Relaxed structures: amorphous SiO2/HfO2 with an oxide layer of 75% Al and 25% Ta

Each slab has the added oxide between SiO2 below and HfO2 above. Learned potentials melted, quenched and relaxed it. DFT then relaxed only its middle, for up to 12 steps.

A slab (Al6Hf24O110Si24Ta2), relaxed in r2SCAN:
166
Lattice="10.5 0 0 0 10.5 0 0 0 29" pbc="T T F"
O 3.003 5.303 5.323
O 2.218 7.992 5.356
O 0.328 6.162 5.556
O 0.389 10.054 5.593
O 3.007 0.001 5.886
O 3.948 2.685 5.876
Si 1.937 6.441 5.861
O 8.006 0.011 6.014
O 5.602 4.932 6.103
O 9.13 8.247 6.082
Si 1.809 9.397 6.118
Si 4.059 4.326 6.169
O 8.254 5.712 6.32
Si 9.542 6.713 6.434
Si 9.46 9.825 6.377
Si 3.913 1.186 6.595
O 5.473 0.71 6.751
Si 6.841 5.403 7.1
Si 6.946 0.243 7.257
O 2.064 6.485 7.486
O 3.537 4.511 7.649
O 1.465 8.93 7.681
O 6.519 6.773 7.923
O 9.767 10.467 7.867
O 3.166 1.264 8.041
O 10.076 6.903 7.96
O 6.835 9.361 8.127
O 7.665 1.368 8.208
O 7.048 4.171 8.155
Si 1.074 7.456 8.321
Si 9.141 1.09 8.883
Si 3.666 5.426 8.996
Si 6.793 7.977 8.982
O 10.055 2.446 9.119
O 3.785 7.076 9.092
O 5.265 2.134 9.153
Si 6.049 3.561 9.344
Si 3.938 1.194 9.433
O 5.044 4.808 9.647
O 4.084 10.061 9.658
O 2.404 4.753 9.78
O 8.176 7.777 9.827
O 1.166 7.577 9.891
Si 4.136 8.428 10.024
O 8.993 0.27 10.249
O 5.722 8.154 10.187
O 3.067 2.054 10.498
Si 10.102 3.054 10.705
O 6.829 3.228 10.74
Si 2.588 3.579 10.885
O 9.394 4.54 10.864
O 3.182 8.228 11.295
Si 8.544 7.947 11.396
O 1.069 3.316 11.463
Si 1.341 7.874 11.463
O 9.45 2.154 11.841
O 10.113 8.08 11.803
Al 8.787 0.512 11.956
O 3.525 4.219 11.97
O 7.81 9.287 12.018
O 8.082 6.529 12.115
Si 6.694 2.772 12.275
Si 8.853 5.126 12.271
O 1.625 6.496 12.312
O 7.121 1.176 12.516
O 1.533 9.213 12.476
O 4.701 10.07 12.623
O 7.697 4.029 12.929
Al 6.356 9.937 12.914
Al 3.32 9.158 13.06
O 5.455 3.027 13.231
O 9.966 5.178 13.475
O 9.585 0.086 13.63
Al 3.895 3.734 13.557
Si 2.299 6.533 13.796
O 3.462 7.594 13.902
O 2.707 2.521 14.007
Hf 0.861 3.485 14.136
Hf 0.426 9.152 14.195
O 2.672 5.014 14.294
O 6.591 8.991 14.345
O 9.459 2.855 14.434
O 2.378 10.007 14.541
Al 7.979 3.725 14.676
O 0.979 7.129 14.713
O 9.048 7.983 14.899
O 7.325 2.235 15.346
Hf 9.384 1.116 15.469
O 0.832 1.931 15.468
O 8.223 5.2 15.529
Ta 9.77 6.221 15.512
Si 7.579 8.623 15.518
Hf 2.786 1.151 15.567
O 4.786 1.152 15.631
O 5.248 3.75 15.847
O 0.493 4.644 15.83
O 0.174 9.995 16.02
Si 5.853 2.244 16.084
O 7.954 10.108 16.191
O 7.141 7.622 16.684
O 2.832 3.157 16.978
Al 1.435 4.216 17.26
Hf 4.327 4.862 17.319
O 9.929 6.731 17.301
O 4.408 6.956 17.336
O 2.407 0.656 17.536
O 9.475 1.324 17.55
O 6.333 1.885 17.636
O 2.366 5.608 17.702
Hf 0.615 10.338 17.99
O 6.126 5.018 18.194
Hf 7.5 10.457 18.185
Hf 6.131 7.156 18.443
O 1.343 8.605 18.547
O 0.737 3.522 18.656
O 6.245 9.159 18.717
O 9.277 9.282 18.666
Hf 2.71 7.137 18.913
Hf 2.847 2.133 19.025
O 4.214 3.716 19.031
Ta 9.782 7.469 19.107
Hf 9.593 2.574 19.22
Hf 6.22 3.146 19.284
O 8.105 3.783 19.262
O 8.112 6.728 19.439
O 0.886 1.097 19.601
O 4.428 1.23 19.634
O 0.835 6.417 19.64
O 7.922 1.194 19.671
O 4.457 6.583 19.697
O 2.698 7.637 21.246
O 6.201 7.641 21.245
O 9.704 7.638 21.243
O 2.697 2.389 21.262
O 6.194 2.39 21.259
O 9.695 2.392 21.259
O 2.701 5.108 21.445
O 6.199 5.111 21.438
O 9.699 5.11 21.443
O 2.699 10.362 21.45
O 9.7 10.364 21.447
O 6.198 10.364 21.454
Hf 0.949 0.978 21.741
Hf 4.448 0.979 21.746
Hf 7.95 0.979 21.743
Hf 0.951 6.225 21.726
Hf 4.449 6.227 21.724
Hf 7.95 6.228 21.724
Hf 2.7 3.643 22.844
Hf 6.198 3.646 22.839
Hf 9.697 3.644 22.841
Hf 2.699 8.886 22.834
Hf 6.2 8.888 22.835
Hf 9.701 8.887 22.831
O 0.945 2.345 23.216
O 4.45 2.348 23.219
O 7.947 2.35 23.215
O 0.949 7.589 23.202
O 4.453 7.594 23.197
O 7.952 7.595 23.197
O 0.949 4.787 23.259
O 4.45 4.792 23.26
O 7.946 4.793 23.258
O 0.949 10.031 23.263
O 4.446 10.035 23.268
O 7.952 10.036 23.264

A slab (Al6Hf24O110Si24Ta2), relaxed in r2SCAN:
166
Lattice="10.5 0 0 0 10.5 0 0 0 29" pbc="T T F"
O 5.545 3.432 5.42
O 0.218 3.483 5.415
O 7.656 1.917 5.489
O 2.867 2.865 5.454
O 0.972 0.906 5.552
O 0.403 8.743 5.609
O 8.999 10.304 5.608
O 10.279 6.094 5.726
O 8.203 4.44 5.825
Si 1.363 2.436 5.942
Si 7.058 3.302 6.037
O 2.228 7.192 6.138
Si 0.024 10.211 6.13
Si 9.795 4.607 6.176
Si 4.264 2.882 6.3
Si 0.621 7.326 6.349
O 6.435 10.212 6.349
Si 7.805 0.562 6.354
O 4.045 9.175 6.599
O 4.459 1.349 6.828
Si 3.308 7.849 7.147
Si 5.028 10.358 7.132
O 4.31 6.599 7.437
O 1.403 2.57 7.564
O 6.815 3.069 7.608
O 4.238 3.925 7.557
O 10.083 4.404 7.787
O 0.079 10.281 7.768
O 8.265 0.832 7.899
O 0.199 7.421 7.933
O 2.075 5.135 7.969
Si 3.682 5.298 8.191
Si 1.043 3.939 8.364
O 2.537 8.238 8.536
O 5.268 10.115 8.711
Si 9.358 0.05 8.82
Si 7.207 3.334 9.15
Si 1.157 7.679 9.232
O 7.025 4.929 9.396
O 8.451 9.389 9.482
O 4.128 5.416 9.75
O 8.659 3.053 9.78
O 0.779 3.457 9.88
O 4.709 7.967 9.853
O 10.04 0.976 9.977
O 6.129 2.471 9.993
Si 4.512 9.538 10.008
O 8.611 6.871 10.109
O 0.244 8.628 10.172
O 1.504 6.497 10.329
O 3.036 10.299 10.309
Si 10.039 2.534 10.463
Si 9.155 8.348 10.483
Si 7.513 5.825 10.638
Si 4.648 6.62 10.721
O 6.156 6.447 11.287
Si 5.723 2.35 11.541
O 5.022 9.994 11.506
O 4.135 2 11.622
Si 3.664 0.432 11.697
O 8.2 4.974 11.87
Si 1.986 6.436 11.905
O 3.579 6.833 11.913
O 8.924 8.555 12.048
O 10.144 2.675 12.054
O 5.888 3.812 12.268
O 6.631 1.311 12.366
O 1.884 5.03 12.675
O 1.165 7.507 12.828
Si 7.256 4.242 12.976
O 2.88 0.417 13.101
Al 10.098 8.17 13.185
O 7.992 2.985 13.711
Al 9.78 2.955 13.704
O 8.674 0.204 13.998
O 7.155 5.336 14.187
Ta 6.913 1.069 14.292
Al 2.505 4.906 14.291
O 0.388 9.373 14.331
Hf 3.398 1.69 14.537
O 5.234 2.138 14.495
O 4.199 5.019 14.579
O 9.63 7.136 14.59
O 6.032 10.006 14.616
O 0.127 1.712 14.7
Si 10.02 0.201 14.859
O 2.189 3.288 14.945
O 9.867 4.277 14.965
Al 8.737 5.678 15.07
O 4.931 7.699 15.139
O 1.589 6.025 15.361
Hf 5.544 5.983 15.497
Ta 0.976 7.738 15.535
Al 4.846 9.323 15.648
O 3.657 0.153 15.783
O 7.437 1.353 16.156
O 2.579 8.337 16.224
O 7.581 6.359 16.33
O 9.933 10.408 16.43
Hf 0.762 3.12 16.492
O 1.813 1.607 17.155
O 0.031 7.951 17.174
O 4.744 6.07 17.449
O 9.458 2.613 17.475
O 4.907 9.241 17.506
Hf 8.598 0.708 17.646
O 4.64 2.115 17.567
Hf 3.38 0.607 17.747
O 1.408 4.38 17.831
O 9.433 5.475 17.751
Hf 8.522 7.372 17.788
O 7.735 9.236 17.761
Hf 3.428 7.668 18.001
Al 8.749 3.951 18.344
O 7.017 3.99 18.643
O 2.408 9.508 18.625
O 1.883 7.034 19.002
O 7.089 0.753 19.099
Hf 5.715 2.295 19.142
Hf 0.509 5.536 19.122
O 7.071 7.202 19.134
Hf 6.175 9.34 19.136
Hf 5.737 5.624 19.177
Hf 0.578 9.011 19.18
O 9.882 0.042 19.312
O 4.608 0.419 19.588
O 9.804 7.398 19.584
O 4.623 7.502 19.638
O 4.641 3.988 19.688
O 9.747 4.03 19.751
O 0.548 2.161 21.284
O 5.797 2.16 21.282
O 0.549 5.662 21.285
O 5.799 5.662 21.284
O 0.549 9.161 21.283
O 5.799 9.161 21.284
O 3.27 2.159 21.478
O 8.521 2.159 21.477
O 3.27 5.657 21.479
O 8.521 5.658 21.479
O 3.271 9.156 21.479
O 8.52 9.158 21.479
Hf 4.384 0.408 21.766
Hf 9.634 0.408 21.766
Hf 4.384 3.908 21.767
Hf 9.636 3.908 21.767
Hf 4.385 7.408 21.768
Hf 9.635 7.409 21.767
Hf 1.798 2.157 22.867
Hf 7.048 2.157 22.867
Hf 1.798 5.656 22.869
Hf 7.049 5.656 22.869
Hf 1.799 9.155 22.869
Hf 7.048 9.156 22.867
O 0.503 0.41 23.24
O 5.752 0.412 23.24
O 0.502 3.91 23.241
O 5.753 3.91 23.239
O 0.502 7.412 23.243
O 5.752 7.411 23.242
O 2.944 0.406 23.289
O 8.194 0.406 23.29
O 2.944 3.907 23.293
O 8.194 3.906 23.291
O 2.943 7.404 23.292
O 8.193 7.406 23.291

A slab (Al6Hf24O110Si24Ta2), relaxed in r2SCAN:
166
Lattice="10.5 0 0 0 10.5 0 0 0 29" pbc="T T F"
O 1.528 5.65 5.37
O 10.086 7.745 5.469
O 4.692 8.739 5.511
O 2.846 0.21 5.618
O 0.362 1.265 5.645
O 2.357 2.89 5.571
O 7.409 8.107 5.557
O 3.949 4.829 5.995
O 2.122 8.178 5.989
O 8.904 10.155 6.039
Si 1.901 1.433 6.133
Si 2.369 4.428 6.125
Si 0.961 7.053 6.051
Si 8.849 8.543 6.19
Si 3.306 9.261 6.217
O 8.444 2.309 6.27
O 6.804 4.389 6.283
Si 5.981 8.136 6.321
Si 9.491 1.085 6.49
Si 5.364 5.053 6.764
O 5.612 6.641 6.804
Si 8.04 3.655 7.094
O 9.398 4.539 7.346
O 1.598 4.3 7.58
O 0.579 6.617 7.568
O 6.166 9.104 7.629
O 1.927 1.31 7.766
O 8.875 8.168 7.764
O 3.611 9.394 7.816
O 9.86 1.13 8.078
Si 0.256 5.11 8.084
O 5.057 4.369 8.195
O 7.438 3.297 8.571
Si 4.966 9.235 8.707
Si 0.757 1.27 8.882
Si 6.1 3.856 9.313
Si 8.949 8.302 9.42
O 5.051 0.1 9.541
O 4.881 7.917 9.645
O 10.474 4.971 9.654
O 1.161 10.474 9.745
O 0.872 2.55 9.815
O 8.279 9.72 9.912
O 8.181 7.043 10.122
O 10.468 8.248 10.078
O 5.554 2.651 10.223
O 6.3 5.21 10.162
Si 0.749 3.919 10.631
Si 5.268 1.14 10.749
Si 1.176 9.167 10.652
O 2.167 4.685 10.781
O 2.595 8.355 10.759
Si 7.518 5.843 11.005
Si 4.076 7.75 11.032
Si 8.121 0.19 11.231
O 8.906 1.582 11.185
O 8.387 4.604 11.439
O 6.562 0.56 11.547
O 3.974 6.226 11.603
O 3.962 1.268 11.672
Al 8.961 3.103 12.043
O 0.165 3.579 12.095
Si 2.77 5.293 12.125
O 5.092 8.411 12.145
O 1.003 9.713 12.184
O 6.881 6.463 12.399
O 8.668 9.756 12.452
Al 3.513 2.178 13.047
O 2.985 3.898 13.05
Si 6.047 7.581 13.153
O 1.912 6.071 13.27
Si 1.83 10.132 13.485
O 8.026 2.868 13.555
O 3.177 9.287 13.668
O 2.157 1.237 13.757
Si 8.524 9.139 13.918
O 4.971 2.331 14.028
O 6.995 8.538 14.036
O 9.57 7.953 14.246
Al 1.861 4.602 14.442
O 4.958 7.038 14.362
Ta 6.555 3.015 14.642
O 0.873 9.93 14.796
Al 3.938 8.433 14.926
O 8.612 10.296 15.049
O 6.226 4.744 15.208
O 0.491 5.417 15.245
Hf 0.705 7.329 15.152
O 3.289 5.029 15.452
O 1.862 3.118 15.587
Al 4.862 5.718 15.611
Hf 1.292 1.153 15.845
O 2.621 7.994 16.019
Al 8.445 1.071 16.135
O 7 2.014 16.139
O 5.01 8.87 16.277
O 9.779 2.242 16.413
O 2.851 0.364 16.56
O 0.11 7.638 17.034
Hf 2.817 4.051 17.206
O 4.562 5.659 17.384
O 8.146 0.051 17.629
O 8.598 4.79 17.617
Hf 3.317 9.252 17.616
O 0.526 10.424 17.573
O 4.969 0.248 17.847
Ta 10.087 3.694 17.754
O 1.066 5.005 17.767
Hf 6.326 9.284 17.773
O 1.415 2.53 18
O 7.817 7.849 18.052
Hf 9.643 8.939 18.103
O 4.007 2.954 18.276
O 4.986 8.225 18.78
O 2.479 7.777 18.85
O 9.667 2.405 19.119
Hf 1.003 1.005 19.193
Hf 8.263 6.144 19.151
Hf 1.116 6.436 19.245
Hf 4.543 6.353 19.215
Hf 4.772 1.518 19.272
Hf 8.001 1.221 19.381
O 6.529 2.434 19.393
O 2.84 0.156 19.535
O 9.9 7.561 19.547
O 9.94 4.999 19.724
O 2.864 5.244 19.705
O 6.401 5.557 19.673
O 6.585 10.244 19.745
O 9.829 10.329 19.774
O 1.143 1.059 21.376
O 4.644 1.057 21.378
O 8.146 1.06 21.377
O 1.146 6.307 21.375
O 4.645 6.307 21.372
O 8.144 6.309 21.375
O 1.149 3.781 21.571
O 4.647 3.781 21.572
O 8.146 3.782 21.57
O 1.151 9.032 21.573
O 4.647 9.031 21.573
O 8.147 9.033 21.572
Hf 2.897 4.896 21.859
Hf 6.397 4.896 21.858
Hf 9.898 4.896 21.858
Hf 2.899 10.146 21.863
Hf 6.397 10.146 21.862
Hf 9.899 10.146 21.86
Hf 1.147 2.309 22.96
Hf 4.647 2.311 22.962
Hf 8.147 2.311 22.96
Hf 1.148 7.559 22.959
Hf 4.647 7.558 22.959
Hf 8.146 7.56 22.959
O 2.895 1.018 23.332
O 6.397 1.017 23.332
O 9.897 1.014 23.332
O 2.899 6.267 23.329
O 6.395 6.266 23.329
O 9.896 6.264 23.33
O 2.897 3.459 23.389
O 6.398 3.458 23.386
O 9.897 3.455 23.383
O 2.898 8.708 23.391
O 6.397 8.707 23.388
O 9.898 8.704 23.383

A slab (Al6Hf24O110Si24Ta2), relaxed in r2SCAN:
166
Lattice="10.5 0 0 0 10.5 0 0 0 29" pbc="T T F"
O 2.196 9.582 5.314
O 3.457 1.497 5.453
O 4.907 9.695 5.472
O 2.229 6.995 5.599
O 3.56 4.339 5.696
O 10.252 8.343 5.829
Si 3.481 10.419 5.884
Si 1.383 8.343 6.033
O 7.583 8.795 6.084
Si 3.714 2.834 6.383
Si 2.72 5.62 6.363
Si 6.082 9.27 6.549
O 10.402 2.577 6.594
O 9.355 0.16 6.669
O 1.267 4.969 6.683
Si 9.071 9.065 6.74
O 5.261 2.635 6.903
O 6.335 0.138 7.364
Si 9.438 1.567 7.45
Si 0.986 3.529 7.358
O 5.471 8.047 7.413
O 2.467 2.821 7.48
O 3.37 10.364 7.525
O 7.912 2.169 7.603
O 3.667 6.087 7.609
O 1.453 8.596 7.639
Si 6.341 1.71 7.719
O 9.073 8.654 8.329
Si 4.519 7.212 8.422
Si 2.511 9.425 8.542
O 0.241 3.894 8.731
O 10.253 1.353 8.844
O 9.43 6.233 9.069
O 3.45 8.221 9.133
O 5.929 1.773 9.28
O 5.306 6.517 9.64
Si 9.118 7.741 9.634
O 1.562 10.121 9.603
Si 10.467 5.138 9.7
Si 0.5 0.727 10.149
O 1.317 5.983 10.132
O 6.024 4.146 10.345
O 7.779 8.156 10.391
Si 5.641 2.595 10.622
O 10.351 8.062 10.702
O 1.553 1.752 10.88
Si 5.563 5.574 10.908
O 4.076 2.442 11.018
O 9.847 4.526 11.057
O 9.981 0.165 11.252
Si 1.072 7.125 11.281
O 3.537 10.389 11.31
Si 2.977 1.402 11.573
O 2.384 7.975 11.661
O 6.564 2.131 11.847
Al 6.834 8.29 11.834
O 4.343 5.299 11.941
O 6.715 6.278 11.863
O 5.084 8.374 12.019
Si 3.6 8.966 12.082
O 7.274 10.139 12.211
Al 9.061 9.726 12.354
Si 10.237 4.892 12.594
O 0.463 6.375 12.59
Si 6.754 1.011 13.006
O 8.396 8.091 12.959
O 2.802 1.445 13.198
O 0.845 3.889 13.162
O 8.862 4.835 13.412
Al 7.384 5.648 13.355
Si 4.239 5.142 13.549
O 3.243 9.336 13.69
O 5.406 0.884 13.848
O 8.042 1.531 13.865
O 3.429 3.888 14.032
O 3.631 6.562 14.08
O 9.457 9.896 14.128
O 5.798 5.041 14.235
Ta 1.789 2.82 14.423
Al 3.821 0.529 14.517
O 0.194 1.69 14.485
Si 8.307 8.32 14.644
Si 9.295 0.947 14.743
O 7.417 6.787 14.696
O 7.104 9.329 14.999
Ta 3.542 8.067 15.218
O 2.783 1.463 15.691
Al 6.248 6.018 15.728
O 4.468 9.769 15.757
O 9.181 7.887 15.929
O 1.592 3.657 16.04
O 5.112 7.302 16.096
O 2.023 7.774 16.12
O 8.938 1.102 16.313
Al 6.149 9.607 16.368
O 6.631 5.684 17.396
O 6.295 0.405 17.54
Hf 1.958 2.375 17.57
O 6.921 8.482 17.726
O 3.785 3.392 17.824
O 10.452 3.455 17.846
O 0.185 6.202 17.806
Hf 9.078 7.443 17.848
O 3.512 6.09 17.926
Hf 9.008 2.106 18.022
O 7.091 2.983 17.994
O 3.689 8.559 18.015
O 0.142 8.707 17.969
Hf 1.846 7.377 18.191
Hf 5.239 7.151 18.26
O 0.532 1.048 18.38
O 3.336 0.977 18.377
Hf 5.221 2.002 18.358
O 8.658 5.866 19.206
O 8.643 0.595 19.315
Hf 7.087 4.586 19.309
Hf 0.045 4.779 19.337
Hf 7.005 9.886 19.337
Hf 3.514 4.7 19.403
Hf 10.441 9.99 19.422
Hf 3.718 9.899 19.456
O 1.853 3.379 19.68
O 5.396 5.79 19.692
O 1.793 5.961 19.721
O 8.765 8.607 19.741
O 1.843 8.907 19.822
O 5.416 0.618 19.854
O 5.304 3.314 19.901
O 8.848 3.394 19.878
O 5.387 8.549 19.863
O 0.077 4.523 21.522
O 3.577 4.522 21.523
O 7.079 4.524 21.522
O 0.077 9.771 21.504
O 3.574 9.77 21.503
O 7.076 9.771 21.506
O 0.079 2 21.713
O 3.582 1.997 21.712
O 7.081 1.999 21.714
O 0.078 7.245 21.705
O 3.579 7.245 21.707
O 7.078 7.245 21.706
Hf 1.83 3.114 22.008
Hf 5.33 3.114 22.009
Hf 8.829 3.115 22.008
Hf 1.828 8.362 21.988
Hf 5.329 8.362 21.988
Hf 8.829 8.361 21.989
Hf 0.079 0.525 23.091
Hf 3.58 0.523 23.091
Hf 7.08 0.525 23.093
Hf 0.078 5.781 23.101
Hf 3.578 5.782 23.102
Hf 7.078 5.781 23.103
O 1.83 1.675 23.528
O 5.332 1.674 23.531
O 8.83 1.674 23.53
O 1.826 4.489 23.477
O 5.328 4.49 23.477
O 8.827 4.489 23.477
O 1.827 6.931 23.522
O 5.328 6.932 23.524
O 8.828 6.931 23.523
O 1.83 9.736 23.457
O 5.327 9.736 23.455
O 8.831 9.734 23.456

A slab (Al6Hf24O110Si24Ta2), relaxed in r2SCAN:
166
Lattice="10.5 0 0 0 10.5 0 0 0 29" pbc="T T F"
O 2.8 1.732 5.289
O 3.78 4.45 5.383
O 2.109 9.531 5.522
O 5.702 6.305 5.638
O 2.849 6.98 5.715
Si 4.111 5.93 6.033
Si 3.501 2.99 6.072
O 8.087 7.658 6.108
Si 2.239 0.499 6.22
O 0.204 7.961 6.42
Si 1.842 8.138 6.364
O 8.111 5.045 6.51
Si 7.133 6.383 6.51
O 0.777 1.049 6.647
O 4.866 2.257 6.562
O 9.102 10.183 6.625
O 8.94 2.442 6.935
Si 9.228 8.556 6.877
Si 9.775 1.052 7.234
O 2.535 3.349 7.336
O 3.264 0.193 7.501
Si 8.142 3.76 7.535
O 4.159 5.885 7.657
O 6.579 3.515 7.813
O 2.259 8.384 7.932
Si 5.511 2.351 8.036
O 6.653 6.576 8.052
O 4.837 8.443 8.066
Si 3.508 9.333 8.395
Si 5.133 6.892 8.501
O 8.918 8.432 8.468
O 6.283 1.079 8.682
O 9.939 0.973 8.854
Si 2.794 3.078 8.905
O 8.663 4.085 9.046
O 4.367 2.756 9.105
O 1.898 1.713 9.399
O 2.195 4.294 9.763
Si 9.205 9.089 9.941
O 3.72 9.701 9.943
Si 0.633 0.805 9.98
O 4.944 6.446 10.062
O 0.25 9.682 10.118
Si 6.945 0.969 10.208
O 8.035 10.242 10.274
Si 8.542 3.727 10.576
O 7.564 2.413 10.738
O 10.061 3.272 10.854
O 9.009 7.778 10.88
O 0.364 5.86 10.989
O 5.595 0.732 11.099
Si 1.687 4.971 11.13
Si 4.687 9.903 11.246
O 8.341 5.144 11.387
Si 4.522 5.756 11.485
O 0.652 1.205 11.587
O 2.894 5.909 11.633
Si 9.423 6.389 11.583
O 5.86 8.809 11.569
O 4.986 4.283 11.896
Si 0.231 2.655 12.176
O 1.531 3.77 12.344
O 3.638 9.775 12.442
O 1.115 8.519 12.626
O 5.088 6.699 12.709
Si 6.083 7.971 12.92
O 9.739 6.666 13.156
O 7.548 7.489 13.262
Si 2.375 9.224 13.301
O 9.755 2.789 13.408
Al 4.974 3.765 13.611
O 6.822 0.524 13.931
Al 0.891 7.233 13.874
O 3.589 2.689 13.974
Al 2.299 4.131 14.14
O 2.078 10.496 14.242
O 3.791 5.085 14.282
O 2.724 7.88 14.251
O 5.391 8.495 14.338
O 6.48 3.558 14.441
O 1.161 5.54 14.43
Si 8.671 7.316 14.521
Hf 8.287 1.775 14.571
O 9.644 0.418 14.862
Ta 4.335 6.828 14.991
O 10.226 7.966 15.072
Hf 2.786 1.377 15.337
O 1.425 3.11 15.295
O 8.558 5.852 15.284
O 7.989 8.645 15.418
Hf 6.344 10.043 15.526
O 5.873 5.96 15.582
Hf 10.308 4.43 15.671
O 8.629 3.399 15.815
Al 7.169 4.622 15.759
Al 9.579 9.489 15.821
O 4.517 0.501 16.144
O 7.543 0.991 16.325
O 3.838 7.196 16.678
O 1.514 0.849 16.823
O 6.56 4.369 17.477
O 10.47 4.812 17.506
O 3.456 4.636 17.633
O 9.663 9.765 17.575
O 6.529 9.711 17.726
Hf 5.043 5.98 17.941
O 6.68 7.017 17.992
Hf 8.202 0.748 18.245
Hf 4.949 0.404 18.325
Ta 1.896 0.86 18.606
O 3.144 9.823 18.562
O 6.411 1.717 18.838
O 3.587 1.887 18.753
O 8.866 2.521 18.792
O 1.233 2.6 19.087
Hf 6.906 3.627 19.293
Hf 3.031 3.839 19.303
Hf 10.217 4.028 19.312
O 4.566 7.391 19.4
O 1.439 7.84 19.413
Hf 6.731 8.354 19.397
Hf 10.149 8.663 19.422
O 8.58 7.58 19.629
O 5.042 4.615 19.742
Al 3.1 8.342 19.67
O 8.425 4.8 19.896
O 1.457 4.947 19.927
O 8.358 10.113 19.865
O 0.915 10.406 19.855
O 5.2 9.953 19.978
O 3.178 3.618 21.524
O 6.678 3.616 21.526
O 10.177 3.619 21.528
O 3.178 8.866 21.525
O 6.677 8.867 21.526
O 10.176 8.868 21.524
O 3.178 0.893 21.721
O 6.678 0.894 21.723
O 10.178 0.895 21.722
O 3.178 6.144 21.723
O 6.679 6.144 21.722
O 10.179 6.146 21.719
Hf 1.427 5.032 22.01
Hf 4.928 5.032 22.01
Hf 8.428 5.031 22.01
Hf 1.427 10.282 22.007
Hf 4.928 10.281 22.009
Hf 8.427 10.283 22.009
Hf 3.178 2.367 23.108
Hf 6.678 2.369 23.11
Hf 10.178 2.367 23.11
Hf 3.178 7.618 23.11
Hf 6.679 7.616 23.109
Hf 10.178 7.617 23.108
O 1.427 1.221 23.533
O 4.928 1.221 23.534
O 8.428 1.223 23.535
O 1.431 3.662 23.482
O 4.924 3.662 23.483
O 8.425 3.663 23.484
O 1.427 6.471 23.535
O 4.929 6.471 23.534
O 8.431 6.471 23.535
O 1.426 8.912 23.48
O 4.927 8.912 23.483
O 8.427 8.912 23.482
